Relaxed crystal structures

Al8C3N4 (R3m), relaxed in r2SCAN:
{"group": "R3m", "cell": {"a": 6.439, "c": 54.69}, "sites": [["C", "3a", 0, 0, 0], ["C", "9b", 0.4991, 0.5009, -0.0007], ["Al", "3a", 0, 0, 0.684], ["Al", "9b", 0.1675, 0.8325, 0.0171], ["C", "3a", 0, 0, 0.7183], ["N", "9b", 0.1673, 0.8327, 0.051], ["Al", "3a", 0, 0, 0.0616], ["Al", "9b", 0.5009, 0.4991, 0.0619], ["N", "3a", 0, 0, 0.0962], ["N", "9b", 0.4978, 0.5022, 0.0967], ["Al", "3a", 0, 0, 0.7724], ["Al", "9b", 0.1672, 0.8328, 0.1067], ["N", "3a", 0, 0, 0.8075], ["N", "9b", 0.1663, 0.8337, 0.1413], ["Al", "3a", 0, 0, 0.1514], ["Al", "9b", 0.5003, 0.4997, 0.151], ["N", "3a", 0, 0, 0.1859], ["N", "9b", 0.5008, 0.4992, 0.1859], ["Al", "3a", 0, 0, 0.8618], ["Al", "9b", 0.1665, 0.8335, 0.1963], ["N", "3a", 0, 0, 0.898], ["C", "9b", 0.1668, 0.8332, 0.2326], ["Al", "3a", 0, 0, 0.2373], ["Al", "9b", 0.5014, 0.4986, 0.2377], ["Al", "3a", 0, 0, 0.9414], ["Al", "9b", 0.1656, 0.8344, 0.2714], ["C", "3a", 0, 0, 0.2792], ["C", "9b", 0.5, 0.5, 0.2791], ["Al", "3a", 0, 0, 0.3135], ["Al", "9b", 0.4984, 0.5016, 0.3139]]}

Al10C3N6 (R3m), relaxed in r2SCAN:
{"group": "R3m", "cell": {"a": 6.394, "c": 69.568}, "sites": [["C", "3a", 0, 0, 0], ["C", "9b", 0.4991, 0.5009, -0.0005], ["Al", "3a", 0, 0, 0.6804], ["Al", "9b", 0.1675, 0.8325, 0.0135], ["C", "3a", 0, 0, 0.7072], ["N", "9b", 0.1673, 0.8327, 0.0401], ["Al", "3a", 0, 0, 0.0486], ["Al", "9b", 0.5009, 0.4991, 0.0488], ["N", "3a", 0, 0, 0.0758], ["N", "9b", 0.4979, 0.5021, 0.0762], ["Al", "3a", 0, 0, 0.75], ["Al", "9b", 0.1671, 0.8329, 0.0842], ["N", "3a", 0, 0, 0.7777], ["N", "9b", 0.1662, 0.8338, 0.1114], ["Al", "3a", 0, 0, 0.1194], ["Al", "9b", 0.5005, 0.4995, 0.1192], ["N", "3a", 0, 0, 0.1467], ["N", "9b", 0.5002, 0.4998, 0.1465], ["Al", "3a", 0, 0, 0.8211], ["Al", "9b", 0.1668, 0.8332, 0.1544], ["N", "3a", 0, 0, 0.8485], ["N", "9b", 0.1669, 0.8331, 0.1818], ["Al", "3a", 0, 0, 0.1897], ["Al", "9b", 0.4997, 0.5003, 0.1897], ["N", "3a", 0, 0, 0.2169], ["N", "9b", 0.5005, 0.4995, 0.217], ["Al", "3a", 0, 0, 0.8909], ["Al", "9b", 0.1664, 0.8336, 0.2253], ["N", "3a", 0, 0, 0.9194], ["C", "9b", 0.1669, 0.8331, 0.2539], ["Al", "3a", 0, 0, 0.2577], ["Al", "9b", 0.5018, 0.4982, 0.258], ["Al", "3a", 0, 0, 0.954], ["Al", "9b", 0.1656, 0.8344, 0.2845], ["C", "3a", 0, 0, 0.2907], ["C", "9b", 0.4998, 0.5002, 0.2907], ["Al", "3a", 0, 0, 0.3177], ["Al", "9b", 0.4983, 0.5017, 0.3181]]}

B11C12N9 (P-6m2), relaxed in r2SCAN:
{"group": "P-6m2", "cell": {"a": 10.043, "c": 6.961}, "sites": [["C", "3j", 0.0812, 0.9188, 0], ["C", "3j", 0.9188, 0.0812, 0], ["C", "3j", 0.1625, 0.8375, 0], ["C", "3j", 0.8375, 0.1625, 0], ["C", "6l", 0.3258, 0.92, 0], ["C", "6l", 0.6742, 0.08, 0], ["B", "3j", 0.4161, 0.5839, 0], ["B", "3j", 0.5839, 0.4161, 0], ["N", "1c", "1/3", "2/3", 0], ["N", "1e", "2/3", "1/3", 0], ["B", "1d", "1/3", "2/3", 0.5], ["B", "3k", 0.0833, 0.9167, 0.5], ["B", "3k", 0.5833, 0.4167, 0.5], ["B", "3k", 0.8334, 0.1666, 0.5], ["B", "6m", 0.3333, 0.9168, 0.5], ["N", "1b", 0, 0, 0.5], ["N", "3k", 0.25, 0.75, 0.5], ["N", "3k", 0.5, 0.5, 0.5], ["N", "3k", 0.75, 0.25, 0.5], ["N", "6m", 0.25, 0, 0.5]]}

B15C24N13 (P-6), relaxed in r2SCAN:
{"group": "P-6", "cell": {"a": 8.995, "c": 6.951}, "sites": [["B", "1c", "1/3", "2/3", 0], ["B", "1e", "2/3", "1/3", 0], ["C", "3j", 0.1279, 0.1776, 0], ["C", "3j", 0.8721, 0.8224, 0], ["C", "3j", 0.3554, 0.1035, 0], ["C", "3j", 0.6447, 0.8966, 0], ["C", "3j", 0.5914, 0.0233, 0], ["C", "3j", 0.4086, 0.9767, 0], ["C", "3j", 0.2816, 0.8033, 0], ["C", "3j", 0.7184, 0.1967, 0], ["B", "1f", "2/3", "1/3", 0.5], ["B", "3k", 0.1282, 0.1795, 0.5], ["B", "3k", 0.3589, 0.1026, 0.5], ["B", "3k", 0.5898, 0.0257, 0.5], ["B", "3k", 0.282, 0.7949, 0.5], ["N", "1b", 0, 0, 0.5], ["N", "3k", 0.0769, 0.3077, 0.5], ["N", "3k", 0.1538, 0.6154, 0.5], ["N", "3k", 0.3077, 0.2308, 0.5], ["N", "3k", 0.5384, 0.1539, 0.5]]}

B11C12N9 (Fmm2), relaxed in r2SCAN:
{"group": "Fmm2", "cell": {"a": 10.043, "b": 13.919, "c": 17.396}, "sites": [["C", "4a", 0, 0, 0.0812], ["C", "4a", 0, 0, 0.9187], ["C", "8d", 0.1218, 0, 0.9594], ["C", "8d", 0.1219, 0, 0.0406], ["C", "4a", 0, 0, 0.1625], ["C", "4a", 0, 0, 0.8375], ["C", "8d", 0.2438, 0, 0.9187], ["C", "8d", 0.2438, 0, 0.0812], ["C", "8d", 0.1229, 0, 0.2029], ["C", "8d", 0.1229, 0, 0.7971], ["C", "8d", 0.2429, 0, 0.8371], ["C", "8d", 0.2429, 0, 0.1629], ["C", "8d", 0.3658, 0, 0.96], ["C", "8d", 0.3658, 0, 0.0399], ["B", "4a", 0, 0, 0.416], ["B", "4a", 0, 0, 0.5839], ["B", "8d", 0.1241, 0, 0.2919], ["B", "8d", 0.1241, 0, 0.708], ["N", "4a", 0, 0, 0.3333], ["N", "4a", 0, 0, 0.6666], ["N", "8c", 0, 0.2495, -0.0001], ["N", "8c", 0, 0.2496, 0.2499], ["N", "8b", 0.25, 0.25, -0.0001], ["N", "8b", 0.25, 0.25, 0.2499], ["N", "16e", 0.125, 0.25, 0.1249], ["N", "16e", 0.125, 0.2496, 0.3749], ["B", "8c", 0, 0.2496, 0.0832], ["B", "8c", 0, 0.2499, 0.3333], ["B", "8b", 0.25, 0.25, 0.0832], ["B", "8b", 0.25, 0.25, 0.3333], ["B", "16e", 0.1251, 0.2496, 0.2082], ["B", "16e", 0.125, 0.25, 0.4583]]}

B11C12N9 (Pm), relaxed in r2SCAN:
{"group": "Pm", "cell": {"a": 34.908, "b": 2.49, "c": 3.637, "beta": 109.06}, "sites": [["B", "1a", 0, 0, 0], ["N", "1b", 0.0207, 0.5, -0.0041], ["B", "1b", 0.0615, 0.5, -0.0204], ["N", "1a", 0.082, 0, -0.0279], ["B", "1a", 0.1227, 0, -0.0461], ["N", "1b", 0.1431, 0.5, -0.0544], ["B", "1b", 0.1838, 0.5, -0.0733], ["N", "1a", 0.2042, 0, -0.0819], ["B", "1a", 0.2449, 0, -0.1008], ["N", "1b", 0.2653, 0.5, -0.1094], ["B", "1b", 0.306, 0.5, -0.1278], ["N", "1a", 0.3265, 0, -0.136], ["B", "1a", 0.3672, 0, -0.1525], ["N", "1b", 0.3877, 0.5, -0.1596], ["B", "1b", 0.4286, 0.5, -0.1713], ["N", "1a", 0.4493, 0, -0.1755], ["B", "1a", 0.4905, 0, -0.176], ["N", "1b", 0.5115, 0.5, -0.174], ["B", "1b", 0.5532, 0.5, -0.151], ["C", "1a", 0.5791, 0, -0.1347], ["C", "1a", 0.6184, 0, -0.1001], ["B", "1b", 0.6451, 0.5, -0.079], ["C", "1b", 0.6897, 0.5, -0.0518], ["C", "1a", 0.7103, 0, -0.0403], ["C", "1a", 0.7518, 0, -0.0224], ["C", "1b", 0.7722, 0.5, -0.0152], ["C", "1b", 0.8133, 0.5, -0.0037], ["C", "1a", 0.8336, 0, 0.0006], ["C", "1a", 0.8746, 0, 0.0071], ["C", "1b", 0.8948, 0.5, 0.0092], ["C", "1b", 0.9359, 0.5, 0.011], ["C", "1a", 0.956, 0, 0.0112]]}
